Relaxed surfaces of Sb2PbTe4 (R-3m)

Miller indices refer to the conventional cell with roughly a = 4.4 Å, c = 42.1 Å. A slab's termination, or an adsorbate's site, needn't be the most stable one. Unless it was free, the lattice is the bulk crystal's, which may come from another functional.

A (0001) slab (1 Pb, 2 Sb and 4 Te atoms), relaxed in r2SCAN+rVV10:
7
Lattice="4.3629 0 0 -2.1814 3.7784 0 0 0 25.5843" pbc="T T F"
Te 0 0 7.221
Sb 0 2.519 8.85
Te 2.181 1.259 10.807
Pb 0 0 12.792
Te 0 2.519 14.777
Sb 2.181 1.259 16.734
Te 0 0 18.363
